Relaxed surfaces of Sr2Pt4P3 (I-4m2)

Miller indices refer to the conventional cell with roughly a = 4.2 Å, c = 19.4 Å. A slab's termination, or an adsorbate's site, needn't be the most stable one. Unless it was free, the lattice is the bulk crystal's, which may come from another functional.

A (114) slab with O added as an adsorbate (1 O, 12 P, 16 Pt and 8 Sr atoms), relaxed in RPBE with the first 18 atoms held:
37
Lattice="6.0244 0 0 3.0122 11.4505 0 0 0 24.5043" pbc="T T F"
Pt 6.315 5.212 6.616
P 2.984 10.834 6.801
Sr 3.004 0.528 7.03
Sr 3.144 6.153 6.998
P 1.386 3.254 7.109
Pt 7.575 9.09 7.402
Pt 4.459 9.168 7.465
Pt 5.948 1.52 7.729
P 6.027 7.207 7.672
Pt 2.973 3.486 8.858
P 6.03 9.5 9.314
P 4.497 1.734 9.608
Sr 6.01 4.509 9.614
Pt 4.539 7.45 9.77
Pt 7.508 7.471 9.78
Sr 2.981 10.437 9.93
P 3.015 5.508 10.182
Pt 2.948 0.084 10.471
Pt 5.962 1.887 11.528
P 3.011 7.881 11.851
Sr 2.991 2.966 12.078
Pt 4.551 5.943 12.236
Pt 7.51 5.916 12.219
P 1.446 0.22 12.384
Sr 6.01 8.891 12.361
P 6.052 3.909 12.7
Pt 2.926 9.914 13.135
Pt 2.92 0.459 14.233
P 6.059 6.204 14.345
Pt 4.513 4.239 14.548
Pt 1.583 4.301 14.642
Sr 3.106 7.246 15.05
P 7.461 10.24 15.011
Sr 6.08 1.378 15.248
P 3.05 2.575 15.19
Pt 6.217 8.312 15.254
O 8.351 10.715 16.227

A (114) slab with O added as an adsorbate (1 O, 12 P, 16 Pt and 8 Sr atoms), relaxed in RPBE with the first 18 atoms held:
37
Lattice="6.0244 0 0 3.0122 11.4505 0 0 0 24.5043" pbc="T T F"
Pt 6.315 5.212 6.616
P 2.984 10.834 6.801
Sr 3.004 0.528 7.03
Sr 3.144 6.153 6.998
P 1.386 3.254 7.109
Pt 7.575 9.09 7.402
Pt 4.459 9.168 7.465
Pt 5.948 1.52 7.729
P 6.027 7.207 7.672
Pt 2.973 3.486 8.858
P 6.03 9.5 9.314
P 4.497 1.734 9.608
Sr 6.01 4.509 9.614
Pt 4.539 7.45 9.77
Pt 7.508 7.471 9.78
Sr 2.981 10.437 9.93
P 3.015 5.508 10.182
Pt 2.948 0.084 10.471
Pt 5.952 1.847 11.532
P 3.05 7.886 11.849
Sr 2.982 2.95 12.079
Pt 7.509 5.954 12.176
Pt 4.56 5.931 12.271
P 1.473 0.241 12.405
Sr 6.032 8.893 12.378
P 6 3.862 12.717
Pt 3.015 9.901 13.147
Pt 3.032 0.449 14.18
P 6.036 6.193 14.29
Pt 1.573 4.317 14.501
Pt 4.395 4.149 14.611
P 7.452 10.172 14.895
Sr 3.159 7.213 15.048
Sr 6.148 1.353 15.324
P 2.865 2.518 15.307
Pt 6.326 8.196 15.35
O 2.236 2.122 16.684

A (114) slab with CO added as an adsorbate (1 C, 1 O, 12 P, 16 Pt and 8 Sr atoms), relaxed in RPBE with the first 18 atoms held:
38
Lattice="6.0244 0 0 3.0122 11.4505 0 0 0 24.5043" pbc="T T F"
Pt 6.315 5.212 6.616
P 2.984 10.834 6.801
Sr 3.004 0.528 7.03
Sr 3.144 6.153 6.998
P 1.386 3.254 7.109
Pt 7.575 9.09 7.402
Pt 4.459 9.168 7.465
Pt 5.948 1.52 7.729
P 6.027 7.207 7.672
Pt 2.973 3.486 8.858
P 6.03 9.5 9.314
P 4.497 1.734 9.608
Sr 6.01 4.509 9.614
Pt 4.539 7.45 9.77
Pt 7.508 7.471 9.78
Sr 2.981 10.437 9.93
P 3.015 5.508 10.182
Pt 2.948 0.084 10.471
Pt 5.955 1.873 11.547
P 2.956 7.872 11.83
Sr 2.969 2.965 12.068
Pt 4.505 5.937 12.221
Pt 7.472 5.927 12.228
P 1.472 0.197 12.392
Sr 5.962 8.849 12.403
P 6.021 3.918 12.698
Pt 2.958 9.876 13.121
Pt 2.962 0.384 14.276
P 6.031 6.262 14.342
Pt 4.496 4.226 14.56
Pt 1.511 4.263 14.636
P 7.354 9.995 14.839
Sr 6.017 1.373 14.979
Sr 3.06 7.198 15.039
P 2.996 2.553 15.121
Pt 6.153 8.251 15.806
C 5.469 7.797 17.513
O 5.157 7.552 18.611

A (114) slab (12 P, 16 Pt and 8 Sr atoms), relaxed in RPBE with the first 18 atoms held:
36
Lattice="6.0244 0 0 3.0122 11.4505 0 0 0 24.5043" pbc="T T F"
Pt 6.315 5.212 6.616
P 2.984 10.834 6.801
Sr 3.004 0.528 7.03
Sr 3.144 6.153 6.998
P 1.386 3.254 7.109
Pt 7.575 9.09 7.402
Pt 4.459 9.168 7.465
Pt 5.948 1.52 7.729
P 6.027 7.207 7.672
Pt 2.973 3.486 8.858
P 6.03 9.5 9.314
P 4.497 1.734 9.608
Sr 6.01 4.509 9.614
Pt 4.539 7.45 9.77
Pt 7.508 7.471 9.78
Sr 2.981 10.437 9.93
P 3.015 5.508 10.182
Pt 2.948 0.084 10.471
Pt 5.961 1.858 11.533
P 3.014 7.89 11.82
Sr 2.977 2.958 12.07
Pt 4.536 5.947 12.234
Pt 7.509 5.927 12.225
P 1.486 0.21 12.396
Sr 6.009 8.888 12.389
P 6.03 3.893 12.691
Pt 2.97 9.907 13.146
Pt 2.938 0.426 14.277
P 6.026 6.19 14.326
Pt 4.457 4.227 14.53
Pt 1.551 4.308 14.597
P 7.411 10.142 14.899
Sr 6.017 1.416 14.966
Sr 3.144 7.243 15.007
P 2.983 2.566 15.201
Pt 6.312 8.183 15.385

A (114) slab (15 P, 20 Pt and 10 Sr atoms), relaxed in r2SCAN:
45
Lattice="5.9425 0 0 2.9712 11.2987 0 0 0 26.9109" pbc="T T F"
Pt 6.198 5.098 7.895
P 2.95 10.661 8.043
Sr 3.092 6.028 8.233
Sr 2.976 0.484 8.256
P 1.39 3.19 8.367
Pt 7.486 8.928 8.648
Pt 4.403 9.01 8.71
P 5.944 7.077 8.908
Pt 5.883 1.479 8.955
Pt 2.946 3.407 10.1
P 5.956 9.344 10.53
P 4.455 1.707 10.811
Sr 5.939 4.449 10.857
Pt 4.476 7.324 10.986
Pt 7.413 7.341 11.005
Sr 2.935 10.291 11.104
P 2.98 5.385 11.402
Pt 2.938 0.073 11.631
Pt 5.903 1.894 12.704
P 2.942 7.77 12.972
Sr 2.95 2.931 13.328
Pt 4.436 5.832 13.443
P 1.458 0.18 13.455
Pt 7.407 5.826 13.468
Sr 5.921 8.727 13.583
P 5.913 3.888 13.939
Pt 2.932 9.764 14.207
Pt 2.938 0.287 15.28
P 5.951 6.273 15.509
Sr 5.906 1.368 15.807
Pt 1.505 4.334 15.925
Pt 4.441 4.317 15.906
Sr 2.968 7.21 16.053
P 7.426 9.952 16.099
P 2.984 2.314 16.381
Pt 5.917 8.252 16.811
P 2.972 4.582 18.002
Pt 2.911 10.18 17.956
Pt 1.432 2.648 18.201
Pt 4.515 2.73 18.263
P 4.361 8.469 18.544
Sr 6.063 5.631 18.677
Sr 5.947 11.174 18.655
P 5.921 0.998 18.868
Pt 3.227 6.561 19.016

A (112) slab (24 P, 32 Pt and 16 Sr atoms), relaxed in r2SCAN:
72
Lattice="5.9425 0 0 0 20.1173 0 0 0 26.7546" pbc="T T F"
P 4.448 4.842 7.8
Sr 0.075 2.261 8.212
P 2.902 10.949 8.154
P 3.016 1.152 8.377
Sr 5.653 12.384 8.391
Pt 2.577 13.123 8.701
Pt 2.96 3.402 8.76
Pt 1.445 9.614 9.286
Pt 4.367 9.644 9.338
Pt 1.59 19.723 9.337
Pt 5.881 5.552 9.41
Pt 4.48 19.818 9.368
Pt 0.335 15.795 9.545
Sr 2.894 6.797 9.554
Sr 3.169 16.816 9.607
P 0.053 17.987 10.037
P 5.905 7.768 10.083
P 1.498 4.112 10.44
P 1.524 14.092 10.472
P 0.057 0.502 11.063
P 5.919 10.45 11.069
Sr 2.981 1.529 11.416
Sr 2.928 11.509 11.378
Pt 5.901 12.72 11.597
Pt 5.938 2.726 11.675
Pt 1.474 8.72 12
Pt 4.458 8.672 11.999
Pt 1.54 18.8 12.023
Pt 4.556 18.782 12.011
Pt 3.024 14.821 12.15
Pt 2.948 4.729 12.217
Sr 5.931 5.911 12.592
Sr 0.071 15.95 12.594
P 2.957 6.963 12.854
P 3.057 17.052 12.876
P 4.448 13.314 13.348
P 4.448 3.292 13.406
P 2.957 9.643 13.901
P 3.057 19.672 13.878
Sr 0.071 0.656 14.161
Sr 5.931 10.696 14.163
Pt 2.948 11.877 14.538
Pt 3.024 1.786 14.605
Pt 1.54 17.924 14.732
Pt 4.556 17.942 14.743
Pt 1.474 7.886 14.754
Pt 4.458 7.934 14.756
Pt 5.938 13.881 15.08
Pt 5.901 3.887 15.158
Sr 2.981 15.077 15.339
Sr 2.928 5.098 15.376
P 5.919 6.156 15.685
P 0.057 16.104 15.691
P 1.524 2.514 16.282
P 1.498 12.495 16.314
P 5.905 8.839 16.672
P 0.053 18.737 16.718
Sr 3.169 19.908 17.148
Pt 0.335 0.811 17.21
Sr 2.894 9.809 17.201
Pt 5.881 11.054 17.345
Pt 4.367 6.963 17.417
Pt 4.48 16.906 17.387
Pt 1.59 17 17.418
Pt 1.445 6.993 17.468
Pt 2.96 13.204 17.995
Pt 2.577 3.484 18.054
Sr 5.653 4.222 18.364
P 3.016 15.454 18.378
Sr 0.075 14.345 18.542
P 2.902 5.658 18.6
P 4.448 11.765 18.955

A (217) slab (21 P, 28 Pt and 14 Sr atoms), relaxed in r2SCAN with the first 21 atoms held:
63
Lattice="9.3958 0 0 0.9396 11.645 0 0 0 26.3939" pbc="T T F"
Pt 6.577 7.859 11.168
P 4.698 9.272 11.339
Pt 5.638 3.712 11.729
Pt 5.638 11.216 12.286
Sr 7.517 1.138 12.352
P 0.94 2.565 12.514
Pt 8.456 4.248 12.501
P 6.577 5.926 12.491
Sr 9.396 7.353 12.653
Pt 2.819 8.92 12.719
P 0.94 10.333 12.89
Pt 1.879 4.774 13.28
Pt 0.94 0.632 13.837
Sr 3.758 2.199 13.903
P 2.819 6.987 14.042
P 6.577 3.626 14.065
Pt 4.698 5.309 14.052
Sr 5.638 8.414 14.204
Pt 8.456 9.982 14.269
P 6.577 11.395 14.441
Pt 7.517 5.835 14.83
Sr 1.084 9.652 7.813
P 3.773 11.232 7.932
Sr 1.848 4.018 7.99
Pt 4.385 5.555 8.166
P 2.873 7.23 8.234
Pt 1.04 0.975 8.362
Pt 3.768 1.54 8.798
Pt 3.823 9.168 9.124
Sr 6.568 10.629 9.194
P 8.423 0.614 9.418
P 4.735 3.7 9.381
Pt 0.927 6.763 9.44
Pt 6.594 2.056 9.544
Sr 7.399 5.299 9.469
P 8.487 8.226 9.808
Pt 9.283 2.745 10.174
Pt 9.395 10.239 10.671
Pt 2.758 3.165 10.938
P 0.898 4.896 10.89
Sr 1.917 0.037 10.963
P 4.685 1.512 11.044
Sr 3.73 6.309 11.097
Pt 6.594 1.699 15.436
Sr 9.403 3.275 15.435
P 8.471 8.046 15.474
Pt 0.98 6.405 15.64
P 2.792 4.791 15.682
Sr 1.921 9.45 15.788
Pt 4.741 10.953 15.92
P 1.875 0.69 16.088
Pt 3.91 6.959 16.208
Pt 2.707 2.764 16.65
Pt 6.529 7.433 16.957
Sr 5.554 4.274 17.111
P 4.756 8.908 17.103
P 8.497 5.854 17.163
Pt 0.042 0.355 17.518
P 7.681 1.829 17.498
Sr 7.261 10.679 17.58
Pt 9.126 8.213 17.689
Pt 8.297 3.875 18.215
P 10.1 10.04 18.527

A (112) slab (12 P, 16 Pt and 8 Sr atoms), relaxed in r2SCAN with the first 14 atoms held:
36
Lattice="5.9425 0 0 0 10.0586 0 0 0 26.343" pbc="T T F"
Pt 2.971 1.814 11.231
Pt 1.486 7.867 11.547
Pt 4.457 7.862 11.546
Pt 0 3.857 11.862
Sr 2.971 5.057 12.233
P 0 6.095 12.554
P 1.486 2.396 12.966
P 0 8.757 13.377
Sr 2.971 9.795 13.698
Pt 0 0.936 14.069
Pt 1.486 6.984 14.384
Pt 4.457 6.99 14.386
Pt 2.971 2.979 14.701
Sr 0 4.179 15.072
P 5.905 0.136 7.713
Sr 2.684 1.571 7.996
Pt 5.538 2.295 8.32
Pt 4.492 8.794 8.85
Pt 1.426 8.862 8.891
Pt 3.267 4.853 9.157
Sr 0.144 5.877 9.252
P 2.972 7.045 9.627
P 4.496 3.21 10.126
P 2.972 9.627 10.627
Sr 5.93 0.62 10.941
P 2.988 5.208 15.334
P 4.481 1.552 15.881
P 2.969 7.93 16.266
Sr 5.911 8.896 16.716
Pt 2.947 0.104 16.924
Pt 1.51 6.001 17.083
Pt 4.459 6.05 17.111
Pt 5.908 2.29 17.596
P 0.01 4.558 18.044
Sr 3.017 3.403 18.192
P 1.465 0.822 18.484

A (107) slab (30 P, 40 Pt and 20 Sr atoms), relaxed in r2SCAN with the first 30 atoms held:
90
Lattice="8.4039 0 0 -2.101 17.5681 0 0 0 26.8924" pbc="T T F"
Sr 0 12.674 11.373
Sr 4.202 12.674 11.373
Pt 2.101 10.228 11.471
Pt 6.303 10.228 11.471
Pt 0 15.788 12.297
Pt 4.202 15.788 12.297
P 0 6.126 12.874
P 4.202 6.126 12.874
Pt 0 3.782 13.128
Pt 4.202 3.782 13.128
Sr 2.101 1.337 13.226
Sr 6.303 1.337 13.226
P 2.101 11.51 13.432
P 6.303 11.51 13.432
Pt 2.101 14.032 13.451
Pt 6.303 14.032 13.451
P 2.101 16.552 13.466
P 6.303 16.552 13.466
Sr 0 9.157 13.671
Sr 4.202 9.157 13.671
Pt 2.101 6.711 13.769
Pt 6.303 6.711 13.769
Pt 0 12.27 14.595
Pt 4.202 12.27 14.595
P 0 2.608 15.173
P 4.202 2.608 15.173
Pt 0 0.265 15.427
Pt 4.202 0.265 15.427
Sr 0 15.387 15.524
Sr 4.202 15.387 15.524
Pt 6.303 5.16 8.312
P -0.05 13.162 8.258
P 4.253 13.162 8.259
Sr 2.099 8.141 8.595
Sr 6.302 8.346 8.626
P 0.02 1.047 8.841
P 4.184 1.044 8.843
P 0 5.861 8.794
P 4.203 5.859 8.797
Sr 0.01 16.3 8.942
Sr 4.197 16.293 8.93
Pt -0.046 3.495 9.041
Pt 4.245 3.497 9.042
Pt 0.759 11.116 8.985
Pt 3.441 11.116 8.985
Pt 2.101 13.699 9.043
Pt 6.304 13.805 9.121
Pt 2.103 1.826 10.006
Pt 6.303 1.734 10.072
P -0.04 9.604 10.532
P 4.241 9.608 10.537
Pt 0.023 7.285 10.792
Pt 4.178 7.284 10.784
Sr 2.101 4.871 10.892
P 2.098 15.051 11.006
Sr 6.302 4.823 11.122
P 6.303 15.066 11.084
Pt -2.098 17.549 11.122
Pt 2.117 17.543 11.119
P 0.005 2.453 11.21
P 4.194 2.456 11.215
P 2.121 8.062 15.678
P 6.284 8.065 15.679
Pt 2.067 10.492 15.721
Pt 6.33 10.488 15.717
Sr 0.004 5.63 15.826
P 2.12 12.959 15.805
P 6.282 12.955 15.799
Sr 4.199 5.61 15.987
Pt 6.293 3.18 16.147
Pt 2.115 3.155 16.182
Pt 0.002 8.816 16.849
Pt 4.202 8.621 16.952
Pt 2.029 14.423 17.515
Pt 6.378 14.41 17.515
P 2.088 16.801 17.598
P 6.305 16.778 17.593
Pt 2.043 6.974 17.806
Pt 6.367 6.984 17.806
Sr 4.2 11.833 17.864
Sr 0.003 11.864 17.901
P 2.031 4.607 18.027
P 6.367 4.623 18.02
P 2.119 9.465 18.036
P 6.286 9.47 18.034
Sr -0.039 2.155 18.302
Sr 4.273 2.183 18.297
Pt -0.005 16.364 18.357
Pt 4.199 17.063 18.359
Pt 0 5.33 18.735

A (001) slab (12 P, 16 Pt and 8 Sr atoms), relaxed in r2SCAN with the first 20 atoms held:
36
Lattice="5.9425 0 0 0 5.9425 0 0 0 34.6196" pbc="T T F"
Sr 2.971 0 12.351
Sr 0 2.971 12.351
P 0 0 13.437
P 2.971 2.971 13.437
Pt 1.486 1.486 14.827
Pt 4.457 1.486 14.833
Pt 1.486 4.457 14.833
Pt 4.457 4.457 14.827
P 0 0 16.224
P 2.971 2.971 16.224
Sr 2.971 0 17.31
Sr 0 2.971 17.31
Pt 0 0 18.566
Pt 2.971 2.971 18.566
P 4.457 1.486 19.635
P 1.486 4.457 19.635
Pt 2.971 0 20.704
Pt 0 2.971 20.704
Sr 0 0 21.96
Sr 2.971 2.971 21.96
Sr 1.484 4.459 8.53
Pt 3.497 0.533 9.331
Pt 5.409 2.445 9.331
P 1.482 1.487 9.915
P 4.455 4.46 9.915
Pt 5.923 0.02 11.065
Pt 2.992 2.95 11.06
P 2.972 0 23.061
P 0 2.971 23.061
Pt 4.503 1.44 24.436
Pt 1.454 1.452 24.43
Pt 1.437 4.505 24.438
Pt 4.49 4.488 24.43
P 0.001 2.971 25.824
P 2.971 5.941 25.824
Sr 2.972 2.971 26.718

A (118) slab (18 P, 24 Pt and 12 Sr atoms), relaxed in r2SCAN:
54
Lattice="5.9425 0 0 2.9712 15.2839 0 0 0 26.7289" pbc="T T F"
Sr 6.029 10.656 7.862
P 1.368 5.459 8.613
P 3.044 11.192 8.573
Pt 6.154 7.449 8.799
Pt 5.274 4.624 8.893
Pt 4.506 13.229 8.906
Pt 7.527 13.235 8.973
P 6.016 14.941 8.976
Sr 6.033 0.836 9.365
Sr 3.121 8.149 9.434
Pt 2.889 5.147 10.313
Pt 2.955 1.404 10.471
P 4.369 3.264 10.486
P 5.987 8.968 10.456
Pt 4.463 10.936 10.712
Pt 7.521 10.878 10.68
P 3.05 12.942 10.847
Sr 5.918 5.935 11.509
Sr 5.99 13.613 11.702
Pt 5.927 2.795 12.199
P 2.938 6.574 12.234
P 1.521 0.984 12.293
Pt 4.419 8.639 12.428
Pt 7.455 8.63 12.43
Pt 2.964 14.457 12.583
P 5.936 10.667 12.67
Sr 2.959 3.569 13.163
Sr 2.959 11.358 13.566
Pt 2.964 0.47 14.146
P 5.936 4.26 14.059
Pt 1.513 6.297 14.299
Pt 4.419 6.288 14.301
P 7.464 13.943 14.436
P 2.938 8.353 14.495
Pt 5.927 12.132 14.53
Sr 5.99 1.314 15.027
Sr 5.918 8.992 15.22
P 3.05 1.985 15.882
Pt 1.579 4.049 16.049
Pt 4.463 3.991 16.017
P 4.369 11.663 16.242
P 5.987 5.959 16.273
Pt 2.955 13.523 16.258
Pt 2.889 9.779 16.416
Sr 3.121 6.778 17.295
Sr 6.033 14.091 17.364
Pt 1.584 1.692 17.756
Pt 4.506 1.698 17.823
Pt 5.274 10.302 17.836
P 3.045 15.27 17.753
Pt 6.154 7.477 17.93
P 7.31 9.467 18.116
P 3.044 3.735 18.156
Sr 6.029 4.271 18.867

A (116) slab (15 P, 20 Pt and 10 Sr atoms), relaxed in r2SCAN with the first 18 atoms held:
45
Lattice="5.9425 0 0 0 13.1073 0 0 0 26.1619" pbc="T T F"
P 0 8.067 11.188
Pt 1.486 6.033 11.328
Pt 4.457 6.037 11.332
P 2.971 4.003 11.471
Sr 2.971 8.863 11.927
Pt 0 0.265 12.057
P 1.486 11.579 12.419
Pt 0 9.784 12.781
Sr 2.971 1.186 12.911
P 2.971 6.046 13.366
Pt 1.486 4.017 13.51
Pt 4.457 4.012 13.506
P 0 1.983 13.65
Sr 0 6.843 14.105
Pt 2.971 11.352 14.235
P 4.457 9.558 14.597
Pt 2.971 7.764 14.959
Sr 0 12.273 15.089
Pt 0.204 4.238 7.948
P 1.36 2.287 8.14
Pt 5.285 1.444 8.482
Sr 3.076 5.213 8.451
P 2.997 9.876 9.098
P 0.041 6.105 9.225
Pt 1.521 8.099 9.261
Pt 4.476 8.13 9.308
Sr 0.056 11.051 9.419
Pt 2.922 2.287 9.787
P 4.369 0.447 10.317
Pt 2.905 11.734 10.499
Sr 0 3.237 10.821
P 0.027 3.947 15.542
Pt 4.445 1.966 15.619
Pt 1.543 2.03 15.65
P 3.016 13.072 15.776
Sr 3.121 4.887 16.383
Pt 5.877 9.428 16.517
P 1.419 7.646 16.773
Pt 0.281 5.662 16.958
Sr 3 10.202 17.441
Pt 1.528 13.026 17.679
P 3.005 2.008 17.777
Pt 4.463 13.051 17.77
P 0.013 11.3 17.888
Sr 0.053 2.658 18.381

A (110) slab (12 P, 16 Pt and 8 Sr atoms), relaxed in r2SCAN:
36
Lattice="5.9425 0 0 -2.9712 9.6098 0 0 0 27.2849" pbc="T T F"
Sr -0.204 2.452 7.726
Pt 2.65 3.236 7.787
P 2.962 1.014 7.883
P 1.599 4.726 9.16
Pt 1.528 0.064 9.373
Pt 4.419 0.147 9.421
Sr 0.016 7.073 10.419
Pt 0.026 3.743 10.637
Pt 3.007 5.891 10.603
P 3.012 8.19 10.663
P 0.033 1.425 10.821
Sr 2.981 2.517 10.799
P -1.466 4.818 12.119
Pt 1.541 0.002 12.201
Pt 1.539 9.574 12.216
P 0.048 8.172 13.539
Pt 0.056 5.85 13.571
Sr 3.007 7.092 13.597
P 3.019 1.438 13.746
Sr 0.036 2.517 13.688
Pt 3.027 3.759 13.714
Pt 4.51 0.036 15.068
Pt -1.43 9.608 15.084
P 1.506 4.792 15.166
Sr 0.009 7.093 16.486
P 3.004 8.184 16.464
P 0.041 1.42 16.622
Pt 2.997 5.866 16.648
Pt 0.036 3.719 16.682
Sr 2.987 2.537 16.866
Pt -1.443 9.545 17.912
Pt 1.448 9.462 17.864
P -1.372 4.884 18.125
P -0.009 8.596 19.402
Pt -0.321 6.373 19.498
Sr 2.767 7.158 19.559

A (1 1 12) slab (24 P, 32 Pt and 16 Sr atoms), relaxed in r2SCAN:
72
Lattice="5.9425 0 0 2.9712 20.2525 0 0 0 26.312" pbc="T T F"
P 5.958 3.885 7.916
P 4.362 15.887 8.113
Sr 6.025 0.836 8.201
Sr 3.008 11.152 8.223
Pt 2.319 15.045 8.19
Pt 1.609 5.628 8.535
Pt 4.432 5.666 8.59
P 2.991 7.519 8.642
Pt 3.178 17.799 8.655
P 3.02 1.252 9.171
Pt 5.915 11.677 9.398
Sr 6.077 18.379 9.432
Sr 5.978 8.308 9.505
P 7.41 13.399 9.5
Pt 5.875 15.253 9.71
Pt 4.512 3.146 9.795
Pt 1.546 3.173 9.837
P 6.014 5.06 10.314
Pt 2.95 8.905 10.552
P 3.021 18.996 10.559
P 4.42 10.746 10.867
Pt 1.497 0.637 11.111
Pt 4.485 0.659 11.13
Sr 2.947 15.809 11.058
Pt 2.959 12.615 11.174
Sr 3.015 5.675 11.303
P 3.006 2.561 11.759
P 5.903 16.314 11.878
Pt 5.955 6.302 12.265
P 1.524 8.155 12.299
Sr 5.92 13.204 12.257
Pt 4.481 18.301 12.423
Pt 7.376 18.329 12.421
Pt 5.983 9.978 12.496
Sr 5.981 3.114 12.707
P 5.93 0.01 13.041
P 2.958 13.669 13.271
Sr 3.009 10.565 13.605
Pt 3.012 3.702 13.816
Pt 4.481 15.631 13.889
Pt 7.376 15.603 13.891
P 4.495 5.525 14.013
Pt 2.983 7.378 14.047
Sr 2.949 0.476 14.055
P 5.903 17.618 14.434
P 5.977 11.119 14.553
Sr 5.986 8.005 15.009
Pt 5.931 1.064 15.138
Pt 4.468 13.043 15.201
Pt 7.456 13.02 15.182
Sr 2.947 18.123 15.254
P 1.449 2.933 15.445
Pt 5.921 4.774 15.76
P 3.021 14.936 15.753
P 3.043 8.62 15.998
Pt 4.518 10.507 16.475
Pt 7.483 10.533 16.517
Pt 5.875 18.679 16.602
P 4.439 0.281 16.812
Sr 3.006 5.371 16.807
Pt 2.943 2.002 16.914
Sr 6.077 15.553 16.88
P 5.992 12.428 17.141
P 5.962 6.161 17.67
Pt 1.461 8.014 17.722
Pt 3.178 16.133 17.657
Pt 4.58 8.051 17.777
Sr 5.979 2.527 18.089
Sr 3.053 12.844 18.111
Pt 8.261 18.887 18.122
P 4.362 18.045 18.198
P 2.987 9.794 18.396

A (301) slab (24 P, 32 Pt and 16 Sr atoms), relaxed in r2SCAN with the first 27 atoms held:
72
Lattice="4.202 0 0 -2.101 28.9058 0 0 0 26.4745" pbc="T T F"
Pt 0 28.603 11.193
Sr 0 2.168 11.373
P 2.101 4.487 11.542
Pt 0 5.553 11.62
P 0 7.889 11.79
Pt 2.101 9.276 11.891
P 0 10.669 11.992
Pt 0 13.005 12.163
Sr 0 16.39 12.409
Pt 2.101 18.866 12.59
Sr 0 21.336 12.77
P 2.101 23.656 12.939
Pt 0 24.722 13.016
P 0 27.058 13.187
Pt 2.101 28.445 13.288
P 2.101 0.931 13.389
Pt 2.101 3.268 13.56
Sr 2.101 6.653 13.806
Pt 0 9.129 13.987
Sr 2.101 11.599 14.167
P 0 13.918 14.336
Pt 2.101 14.985 14.413
P 2.101 17.321 14.584
Pt 0 18.708 14.685
P 2.101 20.1 14.786
Pt 2.101 22.437 14.956
Sr 2.101 25.822 15.203
P 0 10.61 7.74
Pt 2.101 9.731 8.056
Sr 0 16.922 8.122
Pt 0 12.857 8.219
Sr 0 21.592 8.446
Pt 2.101 19.131 8.592
Pt 0 25.071 8.74
P 2.101 24.063 8.765
P 0 27.366 8.985
Pt 2.101 28.654 9.091
P 2.101 1.07 9.173
Pt 2.101 3.314 9.597
Sr 2.101 6.949 9.555
Pt 0 9.338 9.816
Sr 2.101 11.95 10.059
P 0 14.274 10.053
Pt 2.101 15.378 10.084
P 2.101 17.659 10.416
P 2.101 20.474 10.626
Pt 0 19.07 10.657
Pt 2.101 22.765 10.734
Sr 2.101 26.127 10.996
Pt 0 28.271 15.359
Sr 0 1.837 15.563
P 2.101 4.238 15.788
Pt 2.101 9.06 15.937
Pt 0 5.31 15.95
P 0 7.62 15.953
P 0 10.456 16.163
Pt 0 12.742 16.423
Sr 0 16.049 16.589
Pt 2.101 18.373 16.748
Sr 0 20.971 17.044
P 2.101 23.448 17.078
Pt 0 24.427 17.291
P 0 26.739 17.367
Pt 2.101 28.041 17.439
Pt 2.101 2.733 17.49
P 2.101 0.457 17.566
Pt 0 8.837 17.968
Sr 2.101 6.566 18.11
Sr 2.101 11.34 18.472
P 0 13.782 18.58
P 2.101 17.146 18.589
Pt 2.101 14.921 18.737

A (2 1 13) slab (27 P, 36 Pt and 18 Sr atoms), relaxed in r2SCAN with the first 30 atoms held:
81
Lattice="9.3958 0 0 -0.9396 15.5417 0 0 0 25.8909" pbc="T T F"
Pt 0 3.752 11.157
Pt 8.456 7.29 11.219
Pt 8.456 13.294 11.186
Sr 6.577 2.237 11.563
P 0.94 11.692 11.702
P 3.758 0.827 11.836
Pt 1.879 14.029 11.771
Sr 7.517 10.282 11.975
P 3.758 6.629 12.06
Pt 5.638 5.229 12.319
Pt 4.698 14.771 12.348
Pt 4.698 8.767 12.381
Sr 2.819 3.714 12.725
P 6.577 13.169 12.864
Pt 7.517 15.505 12.933
P 0 2.304 12.998
Sr 3.758 11.759 13.137
P 0 8.106 13.222
Pt 1.879 0.706 13.51
Pt 1.879 6.706 13.481
Pt 0.94 10.244 13.543
Sr 8.456 5.191 13.887
P 2.819 14.646 14.026
Pt 4.698 1.441 14.095
P 5.638 3.781 14.16
Sr 0 13.236 14.299
P 5.638 9.583 14.383
Pt 7.517 8.183 14.643
Pt 7.517 2.183 14.672
Pt 6.577 11.72 14.705
Sr 7.409 13.196 8.118
P 2.774 7.479 8.322
Pt 1.007 8.903 8.261
P 5.578 2.252 8.43
P 4.668 11.871 8.395
Sr 0.072 5.81 8.488
Pt 3.764 9.571 8.493
Pt 7.168 0.664 8.928
Pt 6.527 10.248 9.031
Pt 6.786 4.053 9.107
Sr 3.604 14.725 9.114
Sr 5.624 7.133 9.447
P 8.385 8.851 9.366
Pt -0.129 11.078 9.502
P 0.842 13.393 9.452
P 1.961 3.701 9.825
Pt 3.765 2.213 9.9
Pt 2.865 5.847 9.99
Pt 2.692 11.732 10.023
Sr 0.862 0.794 10.268
P 4.639 10.237 10.599
Pt 5.547 12.544 10.651
P 6.573 14.819 10.659
P 7.544 5.17 10.922
Sr 1.892 8.781 10.991
Sr 4.725 6.659 15.039
P 0.059 0.648 15.246
Pt 0.958 2.949 15.207
P 1.863 5.184 15.208
Sr 5.656 14.713 15.369
P 1.949 11.054 15.522
Pt 3.835 3.719 15.903
Pt 3.728 9.603 15.86
Pt 2.856 13.217 15.941
Pt 6.68 4.445 16.271
P 5.623 2.143 16.408
Sr 0.71 8.339 16.384
P 7.51 6.628 16.517
Sr 2.79 0.64 16.76
Pt -0.096 5.155 16.828
P 7.569 12.323 16.755
Pt 8.354 14.598 16.836
Pt 0.37 11.874 16.96
Pt 2.557 5.988 17.261
P 1.844 3.639 17.462
P 3.557 8.013 17.506
Sr 6.226 9.663 17.484
Sr 8.435 2.156 17.788
Pt 5.645 0.43 17.896
P 3.959 13.799 17.885
Pt 6.12 13.368 18.118
